Relaxed structures from a DFT study of a single Cu adatom on Cu(111) with Bi in a quarter of its top layer

They can include metastable forms and reference structures, such as a clean host or a free molecule. Learned potentials proposed many of the starting structures, and made any amorphous part.

A clean slab (Bi4Cu60), relaxed in r2SCAN+rVV10 with the first 32 atoms held:
64
Lattice="10.0709 0 0 5.0354 8.7217 0 0 0 21.7" pbc="T T F"
Cu 1.259 0.727 2
Cu 3.777 0.727 2
Cu 6.294 0.727 2
Cu 8.812 0.727 2
Cu 2.518 2.907 2
Cu 5.035 2.907 2
Cu 7.553 2.907 2
Cu 10.071 2.907 2
Cu 3.777 5.088 2
Cu 6.294 5.088 2
Cu 8.812 5.088 2
Cu 11.33 5.088 2
Cu 5.035 7.268 2
Cu 7.553 7.268 2
Cu 10.071 7.268 2
Cu 12.589 7.268 2
Cu 2.518 1.454 4.056
Cu 5.035 1.454 4.056
Cu 7.553 1.454 4.056
Cu 10.071 1.454 4.056
Cu 3.777 3.634 4.056
Cu 6.294 3.634 4.056
Cu 8.812 3.634 4.056
Cu 11.33 3.634 4.056
Cu 5.035 5.814 4.056
Cu 7.553 5.814 4.056
Cu 10.071 5.814 4.056
Cu 12.589 5.814 4.056
Cu 6.294 7.995 4.056
Cu 8.812 7.995 4.056
Cu 11.33 7.995 4.056
Cu 13.848 7.995 4.056
Cu 0.012 0.007 6.1
Cu 2.506 0.007 6.1
Cu 5.048 0.007 6.1
Cu 7.541 0.007 6.1
Cu 1.259 2.166 6.1
Cu 3.777 2.18 6.067
Cu 6.294 2.166 6.1
Cu 8.812 2.18 6.067
Cu 2.53 4.368 6.1
Cu 5.023 4.368 6.1
Cu 7.565 4.368 6.1
Cu 10.059 4.368 6.1
Cu 3.777 6.527 6.1
Cu 6.294 6.541 6.067
Cu 8.812 6.527 6.1
Cu 11.33 6.541 6.067
Cu 3.777 0.726 8.101
Cu 8.812 0.726 8.101
Cu 2.517 2.908 8.101
Cu 5.036 2.908 8.101
Cu 7.552 2.908 8.101
Cu 10.072 2.908 8.101
Cu 6.294 5.087 8.101
Cu 11.33 5.087 8.101
Cu 5.035 7.269 8.101
Cu 7.554 7.269 8.101
Cu 10.07 7.269 8.101
Cu 12.589 7.269 8.101
Bi 1.259 0.727 9.133
Bi 6.294 0.727 9.133
Bi 3.777 5.088 9.133
Bi 8.812 5.088 9.133

A clean slab (Bi4Cu60), relaxed in PBEsol with the first 32 atoms held:
64
Lattice="10.08 0 0 5.04 8.7295 0 0 0 21.7195" pbc="T T F"
Cu 1.26 0.727 2.002
Cu 3.78 0.727 2.002
Cu 6.3 0.727 2.002
Cu 8.82 0.727 2.002
Cu 2.52 2.91 2.002
Cu 5.04 2.91 2.002
Cu 7.56 2.91 2.002
Cu 10.08 2.91 2.002
Cu 3.78 5.092 2.002
Cu 6.3 5.092 2.002
Cu 8.82 5.092 2.002
Cu 11.34 5.092 2.002
Cu 5.04 7.275 2.002
Cu 7.56 7.275 2.002
Cu 10.08 7.275 2.002
Cu 12.6 7.275 2.002
Cu 2.52 1.455 4.059
Cu 5.04 1.455 4.059
Cu 7.56 1.455 4.059
Cu 10.08 1.455 4.059
Cu 3.78 3.637 4.059
Cu 6.3 3.637 4.059
Cu 8.82 3.637 4.059
Cu 11.34 3.637 4.059
Cu 5.04 5.82 4.059
Cu 7.56 5.82 4.059
Cu 10.08 5.82 4.059
Cu 12.6 5.82 4.059
Cu 6.3 8.002 4.059
Cu 8.82 8.002 4.059
Cu 11.34 8.002 4.059
Cu 13.86 8.002 4.059
Cu 0.013 0.007 6.105
Cu 2.507 0.007 6.105
Cu 5.053 0.007 6.105
Cu 7.547 0.007 6.105
Cu 1.26 2.168 6.105
Cu 3.78 2.182 6.074
Cu 6.3 2.168 6.105
Cu 8.82 2.182 6.074
Cu 2.533 4.372 6.105
Cu 5.027 4.372 6.105
Cu 7.573 4.372 6.105
Cu 10.067 4.372 6.105
Cu 3.78 6.532 6.105
Cu 6.3 6.547 6.074
Cu 8.82 6.532 6.105
Cu 11.34 6.547 6.074
Cu 3.78 0.727 8.107
Cu 8.82 0.727 8.107
Cu 2.519 2.91 8.107
Cu 5.041 2.91 8.107
Cu 7.559 2.91 8.107
Cu 10.081 2.91 8.107
Cu 6.3 5.091 8.107
Cu 11.34 5.091 8.107
Cu 5.039 7.275 8.107
Cu 7.561 7.275 8.107
Cu 10.079 7.275 8.107
Cu 12.601 7.275 8.107
Bi 1.26 0.727 9.112
Bi 6.3 0.727 9.112
Bi 3.78 5.092 9.112
Bi 8.82 5.092 9.112

A clean slab (Bi4Cu60), relaxed in RPBE with the first 32 atoms held:
64
Lattice="10.3891 0 0 5.1946 8.9972 0 0 0 22.3857" pbc="T T F"
Cu 1.299 0.75 2.063
Cu 3.896 0.75 2.063
Cu 6.493 0.75 2.063
Cu 9.091 0.75 2.063
Cu 2.597 2.999 2.063
Cu 5.194 2.999 2.063
Cu 7.792 2.999 2.063
Cu 10.389 2.999 2.063
Cu 3.896 5.248 2.063
Cu 6.493 5.248 2.063
Cu 9.091 5.248 2.063
Cu 11.688 5.248 2.063
Cu 5.195 7.498 2.063
Cu 7.792 7.498 2.063
Cu 10.389 7.498 2.063
Cu 12.986 7.498 2.063
Cu 2.597 1.5 4.184
Cu 5.195 1.5 4.184
Cu 7.792 1.5 4.184
Cu 10.389 1.5 4.184
Cu 3.896 3.749 4.184
Cu 6.493 3.749 4.184
Cu 9.091 3.749 4.184
Cu 11.688 3.749 4.184
Cu 5.195 5.998 4.184
Cu 7.792 5.998 4.184
Cu 10.389 5.998 4.184
Cu 12.986 5.998 4.184
Cu 6.493 8.248 4.184
Cu 9.091 8.248 4.184
Cu 11.688 8.248 4.184
Cu 14.285 8.248 4.184
Cu 0.012 0.007 6.288
Cu 2.586 0.007 6.288
Cu 5.206 0.007 6.288
Cu 7.78 0.007 6.288
Cu 1.299 2.236 6.288
Cu 3.896 2.249 6.257
Cu 6.493 2.236 6.288
Cu 9.091 2.249 6.257
Cu 2.609 4.505 6.288
Cu 5.183 4.505 6.288
Cu 7.804 4.505 6.288
Cu 10.377 4.505 6.288
Cu 3.896 6.734 6.288
Cu 6.493 6.748 6.257
Cu 9.091 6.734 6.288
Cu 11.688 6.748 6.257
Cu 3.896 0.749 8.352
Cu 9.091 0.749 8.352
Cu 2.596 3 8.352
Cu 5.196 3 8.352
Cu 7.791 3 8.352
Cu 10.39 3 8.352
Cu 6.493 5.247 8.352
Cu 11.688 5.247 8.352
Cu 5.194 7.498 8.352
Cu 7.793 7.498 8.352
Cu 10.388 7.498 8.352
Cu 12.987 7.498 8.352
Bi 1.299 0.75 9.389
Bi 6.493 0.75 9.389
Bi 3.896 5.248 9.389
Bi 9.091 5.248 9.389
